Trigonal Sc2MnRu3 from first principles

Sc2MnRu3 was built from Sc2MnRh3 (P-3m1; itself a constructed crystal) by replacing Rh by Ru.

Method
r2SCAN: meta-GGA DFT (VASP), gave the structure
PBEsol: plane-wave DFT (VASP), relaxed for itself
rVV10+SOC: plane-wave DFT (VASP), at the r2SCAN geometry
PET-OMat-S: machine-learned potential, relaxed for itself

Computing times, on virtual CPUs of a shared Intel Xeon server
Method | k-points | One run
r2SCAN (VASP) | 10×10×7 | not given
PBEsol (VASP) | 10×10×7 | not given
rVV10+SOC (VASP) | 10×10×7 | not given
mBEEF (VASP) | 10×10×7 | not given
PET-OMat-S | n/a | under 1 s on 1 CPU
PBEsol+DMFT (w2dynamics) | 12×12×8 | 11 min on 8 CPUs
One run is the wall time to compute the 6-atom cell from scratch, at fixed geometry with those k-points, plus any analysis of its bands, orbitals and charges, which differs between methods. DMFT's k-points and times are for primitive cells, which can have fewer atoms, and one run covers its bands and all the iterations of its loop.

r2SCAN tends to overstate a metal's moments. The formation energy's elemental references include antiferromagnetic fcc Mn. The density of states is a broadened average over interpolated bands, and can be 20% or more from the value at the Fermi level itself. The spins were started parallel, and another order may lie lower.

Structure
The crystal is trigonal (P-3m1). Its primitive cell in JSON:
{"lattice_angstrom": [[4.4299, 0.0, 0.0], [-2.2149, 3.8364, 0.0], [0.0, 0.0, 5.4275]], "species": ["Sc", "Sc", "Mn", "Ru", "Ru", "Ru"], "fractional": [[0.3333, 0.6667, 0.3297], [0.6667, 0.3333, 0.6703], [0.0, 0.0, 0.0], [0.0, 0.0, 0.5], [0.3333, 0.6667, 0.8436], [0.6667, 0.3333, 0.1564]]}

Properties
Property | r2SCAN | PBEsol | rVV10+SOC | PET-OMat-S
Formation energy (eV/atom) | −0.377 | −0.260 | n/a | −0.296
Spin moment per atom (μB) | 0.47 | 0.37 | 0.38 | n/a
Volume per atom (Å³) | 15.37 | 14.73 | n/a | 15.35
Bulk modulus (GPa) | n/a | n/a | n/a | 156
Density of states at E_F (states/eV per atom) | 0.87 | 0.76 | 0.79 | n/a

It has no band gap in r2SCAN, and the states at the Fermi level are mainly Ru d. Dynamical mean-field theory (PBEsol+DMFT in w2dynamics; U = 6 eV and J = 0.76 eV on Mn d; U = 4.7 eV and J = 0.62 eV on Ru d) describes the paramagnet at 600 K. Such results depend on U and J. The paramagnet is a bad metal, in which d electrons of Mn scatter too strongly to form quasiparticles, so it has no mass enhancement. It has unscreened d moments of up to 3.2 μB.

Stability
At 0 K, PET-OMat-S finds no imaginary vibration in a supercell of 48 atoms.